Relaxed structures: amorphous B65Y27Al8 oxide

A learned potential made each cell by melting and quenching, and DFT then relaxed it at 0 K.

A cell of the glass, with its volume free (Al3B26O60Y11), relaxed in r2SCAN+rVV10:
100
Lattice="10.5762 0 0 0 10.5762 0 0 0 10.5762" pbc="T T T"
O 9.077 8.321 0.097
O 4.879 4.502 0.309
O 8.128 5.624 0.315
O 2.377 0.606 0.593
O 4.984 2.128 0.729
O 2.187 5.937 0.675
O 7.113 10.256 0.712
B 5.393 3.422 0.93
O 5.625 7.503 0.91
B 9.904 7.891 1.055
B 9.096 5.584 1.205
O 10.004 6.597 1.502
O 9.64 0.372 1.668
B 4.937 8.401 1.666
O 0.203 8.786 1.734
O 6.44 3.571 1.847
B 2.388 1.02 1.888
Y 3.99 5.835 1.902
O 9.274 4.444 2.025
O 3.639 8.075 1.95
B 6.829 10.13 2.144
O 1.746 2.185 2.227
Y 8.404 2.213 2.168
O 5.48 9.518 2.257
B 10.291 9.986 2.308
O 6.76 0.845 2.795
O 3.335 3.836 2.836
O 2.976 0.256 2.885
O 7.839 9.314 2.884
B 6.35 4.121 3.132
B 2.297 3.032 3.158
B 9.62 4.347 3.359
Y 2.229 8.738 3.405
O 5.482 5.077 3.483
O 0.222 10.089 3.591
O 9.965 3.082 3.74
O 2.769 6.298 3.893
Y 4.947 0.332 3.967
O 7.209 3.481 3.994
O 9.374 5.383 4.229
B 7.745 9.612 4.211
O 1.924 3.057 4.501
O 0.956 7.347 4.812
O 3.931 8.894 4.827
B 1.9 6.317 4.947
O 6.572 9.7 4.923
B 10.219 10.318 4.893
Y 3.77 4.478 5.011
O 8.824 9.902 5.045
O 4.997 2.417 5.143
Al 0.361 2.726 5.316
O 10.468 1.022 5.464
B 9.066 4.915 5.5
Al 6.692 3.519 5.69
O 5.37 7.082 5.689
B 0.262 7.978 5.81
B 4.73 8.259 5.78
O 0.41 9.333 5.804
O 2.014 5.548 6.04
O 9.966 4.08 6.113
O 7.827 5.11 6.056
B 4.379 1.911 6.283
O 4.666 0.578 6.486
O 5.5 4.575 6.468
O 7.316 2.129 6.555
O 10.062 7.252 6.671
Al 6.494 6.204 6.77
O 3.55 2.708 6.974
O 4.826 8.951 7.03
B 3.936 10.039 7.03
Y 7.267 10.071 7.013
O 1.142 2.554 7.15
O 7.759 7.624 7.267
O 2.668 10.064 7.315
B 9.074 8.018 7.359
Y 0.683 0.298 7.461
B 8.06 2.183 7.715
Y 0.569 4.801 7.911
O 9.391 9.196 7.932
O 8.67 0.989 8.043
B 2.361 2.725 7.978
O 8.188 3.298 8.47
O 2.502 4.054 8.536
O 6.009 6.076 8.477
Y 4.73 4.283 8.628
O 2.493 1.696 9.019
O 5.471 2.294 8.98
O 0.885 6.614 9.217
O 6.911 9.486 9.158
O 0.588 0.433 9.649
B 9.039 3.184 9.625
O 10.16 3.907 9.605
Y 7.122 7.223 9.917
O 5.083 0.168 9.997
B 1.805 0.981 9.972
B 5.124 1.57 10.044
Y 9.073 10.512 10.059
B 6.282 10.146 10.17
B 1.51 6.282 10.261
O 8.654 2.246 10.571

A cell of the glass, with its volume free (Al3B26O60Y11), relaxed in r2SCAN+rVV10:
100
Lattice="10.5889 0 0 0 10.5889 0 0 0 10.5889" pbc="T T T"
O 6.481 8.7 0.024
B 7.65 3.513 0.118
B 1.033 10.233 0.119
Al 2.224 2.241 0.232
O 5.09 6.782 0.353
O 7.096 4.904 0.59
B 2.011 6.125 1.14
O 8.163 2.823 1.189
O 0.899 2.77 1.337
O 3.18 5.212 1.36
B 6.738 8.939 1.387
O 0.71 10.321 1.44
O 2.393 7.429 1.588
O 8.085 9.23 1.636
O 3.287 2.168 1.706
Y 9.845 1.5 1.832
B 4.657 2.178 1.99
O 5.203 3.471 1.975
O 0.939 5.573 2.148
O 10.088 7.452 2.237
O 5.343 1.096 2.323
O 5.792 8.889 2.321
B 10.368 6.153 2.555
Y 4.425 7.074 2.556
Y 2.207 3.833 2.771
Y 7.122 4.014 2.896
Al 8.95 8.528 3.047
Y 1.386 8.833 2.953
O 9.468 5.451 3.34
O 6.294 6.032 3.604
O 8.54 0.866 3.699
O 9.067 3.205 3.727
O 0.505 1.295 3.769
O 3.525 8.642 3.845
Y 6.413 0.166 3.893
O 10.093 9.454 3.941
O 2.526 0.099 3.987
O 7.669 7.958 4.02
B 1.78 1.228 4.204
O 3.154 5.679 4.179
B 9.762 4.351 4.251
O 0.625 4.072 4.414
B 7.144 6.774 4.383
B 3.619 9.873 4.407
B 8.316 2.144 4.532
O 6.921 2.437 4.473
B 2.211 6.447 4.572
O 1.228 7.204 4.746
O 2.287 2.423 4.754
Al 9.896 0.406 4.887
O 4.618 10.338 5.183
B 1.21 3.21 5.33
O 9.261 4.71 5.609
O 7.504 6.342 5.676
O 9.033 1.869 5.757
O 7.217 10.02 5.972
O 0.779 0.348 6.071
B 8.608 5.785 6.189
O 9.507 9.731 6.5
O 0.892 3.104 6.604
B 8.149 9.627 6.881
B 0.255 9.949 6.854
O 3.84 8.17 6.961
O 3.576 2.882 7.098
Y 5.395 9.667 7.251
Y 9.455 3.355 7.479
O 9.025 6.016 7.485
B 4.046 3.864 7.71
Y 1.87 1.419 7.841
O 1.068 9.52 7.82
O 7.765 9.201 8.109
O 3.738 0.293 8.23
B 10.215 6.258 8.209
B 3.559 8.011 8.251
O 4.565 4.807 8.384
O 10.317 1.632 8.531
O 0.323 5.101 8.523
O 10.538 7.538 8.468
O 8.038 1.728 8.631
O 5.812 0.993 8.798
B 1.104 8.435 8.813
O 2.391 7.855 8.904
B 4.408 1.166 9.023
O 4.783 8.238 9.055
B 9.232 1.198 9.216
B 6.782 1.856 9.186
O 1.863 3.625 9.614
B 1.254 4.853 9.605
O 8.572 4.194 9.719
O 3.881 2.122 9.814
O 6.512 2.896 10.007
Y 8.884 8.723 9.971
O 1.682 0.684 10.085
O 0.633 9.052 10.079
O 8.564 6.62 10.214
B 5.403 7.866 10.213
O 9.18 0.425 10.305
B 8.141 5.4 10.321
O 1.42 5.9 10.434
Y 4.784 4.545 10.582

A cell of the glass, with its volume free (Al3B26O60Y11), relaxed in r2SCAN+rVV10:
100
Lattice="10.3044 0 0 0 10.3044 0 0 0 10.3044" pbc="T T T"
B 7.361 2.394 0.003
O 1.764 0.4 0.158
O 6.347 7.29 0.226
O 6.795 1.21 0.286
O 4.534 3.108 0.34
B 1.565 6.641 0.465
O 2.785 6.128 0.592
O 8.063 3.2 0.873
Y 7.122 9.432 1.25
O 8.812 6.147 1.347
O 4.938 10.171 1.294
B 5.854 6.729 1.356
O 0.748 7.049 1.538
B 9.657 7.216 1.469
O 0.123 2.269 1.615
O 6.03 5.414 1.658
O 9.154 8.469 1.718
Y 0.375 10.188 1.823
O 5.528 7.687 2.33
O 8.463 0.757 2.367
Al 8.785 2.619 2.443
Y 4.898 3.34 2.443
O 2.193 3.387 2.435
B 4.523 0.168 2.536
B 1.191 2.407 2.464
O 4.104 1.34 3.032
B 4.462 8.106 3.059
O 1.812 9.117 3.122
O 7.045 3.251 3.232
Y 7.838 5.429 3.195
O 1.261 1.389 3.377
O 9.542 3.979 3.358
O 3.395 7.311 3.381
B 2.452 4.245 3.502
O 4.455 9.414 3.478
B 2.16 7.927 3.602
B 8.06 0.551 3.704
O 3.724 4.567 3.871
O 7.366 9.726 3.948
O 1.447 4.773 4.226
B 0.028 4.618 4.366
O 9.724 6.028 4.424
O 8.457 1.631 4.487
O 6.989 7.04 4.629
B 0.046 7.193 4.637
O 1.425 7.287 4.593
Y 2.641 0.324 4.694
O 9.597 8.309 4.847
Al 7.184 2.96 5.081
O 7.099 4.777 5.263
O 5.649 2.17 5.398
B 6.617 6.023 5.477
Al 7.523 8.661 5.471
O 10.093 4 5.671
B 9.891 9.439 5.673
O 0.727 10.135 5.737
Y 3.1 6.158 5.848
O 3.574 8.565 5.809
O 2.067 2.165 6.093
B 4.635 9.322 6.138
O 4.364 0.42 6.239
O 8.735 9.927 6.179
O 5.936 8.972 6.328
B 5.413 1.361 6.429
O 5.585 6.204 6.393
Y 9.808 1.713 6.491
O 7.825 2.701 6.742
B 0.439 4.466 6.819
O 1.363 5.407 6.918
O 7.935 7.595 6.92
B 2.782 2.206 7.135
O 4.089 4.57 7.166
B 5.209 5.256 7.41
O 6.025 1.358 7.678
O 10.192 7.869 7.653
B 8.947 7.249 7.777
B 7.328 2.061 7.891
O 0.017 3.614 7.861
O 3.779 7.056 8.129
O 3.423 2.237 8.209
O 8.425 1.096 8.311
Y 6.107 7.803 8.321
O 1.999 8.636 8.376
B 0.956 7.747 8.53
B 3.351 8.317 8.463
O 0.734 1.628 8.63
O 5.812 5.39 8.616
O 8.632 6.355 8.721
O 4.313 9.255 8.8
B 0.81 3.042 8.863
O 7.208 2.986 9.052
B 8.591 10.299 9.097
O 7.677 9.331 9.357
Y 3.449 4.623 9.453
O 0.928 6.851 9.541
B 0.776 0.642 9.603
Y 4.615 1.066 9.71
O 1.547 3.681 9.711
O 9.86 10.215 9.783
Y 7.576 5.128 9.986

A cell of the glass, with its volume free (Al4B26O60Y10), relaxed in r2SCAN+rVV10:
100
Lattice="10.5293 0 0 0 10.5293 0 0 0 10.5293" pbc="T T T"
O 8.772 2.235 0.044
O 6.22 5.585 0
B 10.091 1.93 0.082
O 2.215 3.79 0.184
Y 7.015 0.747 0.344
O 4.638 0.443 0.698
O 10.081 4.814 0.676
O 0.182 0.969 0.786
Y 1.601 6.012 0.942
Al 8.033 8.386 0.868
B 10.263 10.12 0.873
O 4.403 3.54 1.064
O 8.837 9.97 1.105
O 6.48 8.902 1.578
O 8.528 6.981 1.707
O 0.517 9.304 1.741
B 10.251 4.435 1.974
B 3.849 3.936 2.237
O 9.749 3.19 2.331
O 6.532 1.215 2.472
O 3.231 5.083 2.53
O 1.921 7.568 2.48
B 1.557 8.896 2.469
Y 4.214 0.62 2.787
O 0.522 5.149 2.815
B 6.046 8.573 2.815
O 3.852 2.842 3.135
Al 8.039 6.693 3.33
O 2.238 9.771 3.368
B 9.728 2.546 3.503
O 6.412 7.43 3.54
O 9.957 1.22 3.59
O 5.193 9.384 3.555
B 6.834 1.032 3.778
O 8.064 5.012 3.845
B 9.239 0.19 4.126
O 7.884 0.227 4.236
Y 2.073 5.943 4.24
B 3.478 2.92 4.453
O 8.939 7.536 4.579
O 10.006 9.703 4.618
O 5.938 1.523 4.705
O 9.496 3.223 4.689
B 8.718 4.408 4.826
B 9.968 8.337 4.818
O 3.172 1.615 4.89
Al 2.021 9.055 5.012
O 3.394 4.056 5.094
O 3.182 7.738 5.102
O 0.668 7.874 5.291
Y 5.206 8.13 5.422
B 2.425 1.23 5.993
O 8.812 4.752 6.136
O 1.267 5.066 6.137
O 2.145 10.426 6.157
Al 6.079 1.423 6.452
O 5.077 5.841 6.532
O 6.904 7.25 6.698
O 5.536 10.257 6.715
O 7.709 1.706 6.916
O 1.989 2.134 6.916
Y 10.499 3.335 6.963
B 6.296 5.987 7.02
Y 3.355 4.417 7.232
B 8.153 7.611 7.166
O 5.111 2.538 7.432
O 8.424 8.93 7.355
O 9.909 1.199 7.473
B 8.487 5.217 7.472
O 9.008 6.639 7.547
Y 0.833 6.574 7.647
O 4.271 8.6 7.627
B 8.58 1.048 7.68
O 7.062 5.138 7.759
B 5.03 9.735 7.87
O 3.024 6.607 8.019
O 0.904 8.714 8.076
Y 1.222 0.343 8.383
O 9.227 4.457 8.403
B 4.021 7.431 8.388
O 1.432 4.364 8.553
B 8.156 9.37 8.651
O 8.123 0.218 8.761
B 5.291 2.852 8.791
O 5.276 10.28 9.105
O 4.14 3.558 9.21
O 4.958 7.245 9.366
B 0.537 8.497 9.405
O 2.972 0.126 9.512
O 0.436 2.545 9.612
O 6.35 2.602 9.58
O 7.828 8.532 9.64
B 1.348 3.589 9.669
O 0.684 7.244 9.9
B 4.202 0.098 9.994
O 0.036 9.633 9.966
Y 7.97 4.326 10.203
B 5.054 6.106 10.181
B 3.708 4.099 10.501
O 3.779 5.567 10.461

A cell of the glass, with its volume free (Al3B26O60Y11), relaxed in r2SCAN+rVV10:
100
Lattice="10.5441 0 0 0 10.5441 0 0 0 10.5441" pbc="T T T"
O 4.087 4.793 0.021
O 0.338 9.083 0.004
O 2.811 8.284 0.122
O 9.205 4.116 0.336
B 7.97 4.737 0.403
B 5.488 8.105 0.383
B 9.797 8.385 0.608
O 6.447 9.067 0.572
B 6.913 10.343 0.751
B 1.677 5.772 1.103
O 9.708 1.095 1.244
O 5.482 3.256 1.197
B 4.668 4.449 1.188
O 7.561 5.537 1.45
B 3.15 7.95 1.491
O 4.656 7.888 1.557
O 2.561 6.646 1.766
O 7.665 0.007 1.946
O 1.378 4.703 1.911
O 9.648 8.595 1.927
Y 0.724 10.174 1.939
B 8.569 1.09 1.968
Y 10.301 3.22 2.049
O 3.926 1.816 2.115
B 5.148 2.482 2.341
O 1.564 1.599 2.362
O 4.497 5.005 2.438
O 2.541 8.903 2.466
B 8.231 5.869 2.607
B 2.774 2.036 2.767
O 8.426 2.107 2.879
O 9.225 5.095 3.103
O 7.658 6.934 3.272
Y 5.502 6.785 3.431
O 5.81 2.406 3.47
Y 2.53 5.161 3.724
Y 8.282 9.073 3.806
O 2.736 2.834 3.929
B 2.61 8.573 3.904
O 10.357 10.111 4.022
O 1.847 7.356 4.218
O 4.001 8.388 4.223
Al 7.303 1.99 4.269
O 0.468 3.457 4.253
B 1.452 2.62 4.536
O 7.296 0.334 4.783
O 2.059 9.64 4.798
B 0.68 9.941 5.014
O 4.397 5.796 5.059
O 6.111 8.501 5.058
Y 9.504 5.021 5.302
B 4.788 8.74 5.318
O 1.418 1.587 5.437
O 7.927 3.177 5.421
O 1.041 5.695 5.544
B 1.617 6.931 5.56
O 8.951 8.006 5.556
O 7.74 6.055 6.215
O 3.347 4.167 6.317
B 4.212 5.301 6.307
B 8.065 7.402 6.385
O 0.506 9.894 6.399
O 4.279 9.256 6.482
O 2.122 7.575 6.61
B 1.959 1.663 6.676
Al 2.416 9.32 6.743
B 8.053 3.384 6.81
Y 6.866 10.103 6.785
O 8.866 0.31 7.031
O 2.695 0.633 7.199
O 9.361 3.698 7.199
B 2.382 4.029 7.269
O 1.749 2.797 7.409
B 10.048 10.403 7.352
O 4.677 5.78 7.493
O 7.458 8.031 7.476
O 6.986 3.53 7.626
O 5.622 1.038 7.869
O 1.996 4.948 8.151
Y 6.788 6.014 8.28
Al 4.032 0.771 8.38
O 10.443 7.999 8.469
O 9.156 6.029 8.618
O 0.024 10.393 8.621
O 2.051 9.065 8.654
Y 10.513 4.374 9.026
B 9.542 7.225 9.113
B 0.481 9.135 9.08
O 3.71 2.312 9.326
Y 3.272 6.361 9.279
Y 6.165 2.607 9.461
B 2.933 9.257 9.72
O 3.838 10.222 9.711
O 5.344 7.351 9.814
B 2.604 2.696 9.875
O 7.06 4.583 9.963
O 1.443 2.909 10.283
O 1.254 5.928 10.381
O 9.032 7.58 10.367
O 6.77 0.853 10.496

A cell of the glass, with its volume free (Al3B26O60Y11), relaxed in r2SCAN+rVV10:
100
Lattice="10.4445 0 0 0 10.4445 0 0 0 10.4445" pbc="T T T"
Y 4.602 2.897 0.055
O 2.353 8.898 0.194
B 8.885 4.645 0.36
O 0.931 7.026 0.537
O 10.135 5.045 0.67
O 5.26 6.891 0.749
O 3.287 5.691 0.775
B 6.512 7.359 0.932
B 1.631 8.156 1.023
O 0.358 0.794 1.136
O 7.762 4.991 1.056
O 7.805 10.124 1.243
B 6.993 3.907 1.515
B 4.347 6.184 1.534
B 10.395 6.169 1.53
O 5.643 4.104 1.594
O 9.325 7.071 1.695
O 7.603 2.742 1.776
O 4.107 2.007 2.131
Y 1.907 2.099 2.118
O 5.552 9.868 2.093
O 7.057 7.517 2.17
B 6.888 9.953 2.214
Y 8.963 1.259 2.416
O 1.509 8.311 2.365
B 8.314 7.092 2.564
O 2.694 10.331 2.747
Al 4.367 0.429 2.814
O 0.581 5.883 2.767
O 2.254 4.094 2.92
O 4.321 6.105 2.883
B 2.251 9.126 3.22
B 1.654 5.221 3.351
O 0.332 1.769 3.639
O 9.586 9.214 3.582
O 7.406 10.196 3.568
Y 4.614 3.79 3.695
O 8.381 6.721 3.905
O 9.142 3.375 3.986
O 6.736 5.056 4.345
B 8.491 9.46 4.26
B 7.049 6.406 4.423
O 2.463 8.578 4.444
O 6.276 2.455 4.503
B 10.266 2.743 4.476
O 4.49 0.496 4.575
O 1.964 5.8 4.568
Y 0.295 7.498 4.729
Al 7.585 3.579 4.754
O 3.125 2.433 4.945
Y 4.022 6.942 4.916
O 6.2 7.3 4.899
B 3.466 1.183 5.234
Y 6.516 0.505 5.593
O 8.178 9.321 5.584
O 0.392 2.965 5.694
O 4.147 4.808 5.731
O 8.567 1.577 5.879
O 0.135 9.364 6.091
O 2.824 0.471 6.263
Y 2.031 4.22 6.41
O 7.699 3.706 6.563
O 0.6 6 6.688
B 9.281 9.015 6.679
O 4.651 9.341 6.654
B 8.431 2.581 6.79
O 9.29 7.519 6.754
Y 0.307 0.894 6.929
B 3.346 9.801 6.907
O 4.56 7.009 7.158
Y 5.598 4.851 7.415
B 10.242 6.78 7.439
B 5.106 8.193 7.376
O 6.556 0.794 7.721
O 8.994 9.766 7.845
O 2.624 9.241 7.883
O 9.175 2.339 7.952
O 1.771 2.618 8.047
O 5.416 2.836 8.288
O 6.146 8.41 8.28
O 6.923 6.105 8.541
B 5.996 1.659 8.606
O 10.381 6.956 8.824
B 6.736 7.305 8.978
O 0.669 0.333 9.244
B 2.313 2.257 9.24
O 4.122 4.791 9.173
O 2.044 5.884 9.167
B 9.027 2.62 9.275
O 3.184 1.124 9.382
Al 2.311 10.046 9.377
Y 7.529 10.042 9.416
B 0.967 6.574 9.605
O 8.736 3.834 9.696
O 6.103 1.303 9.939
B 3.19 5.474 9.857
O 9.18 1.502 10.106
O 7.179 7.809 10.233
B 10.434 0.841 10.297
O 2.241 2.944 10.437
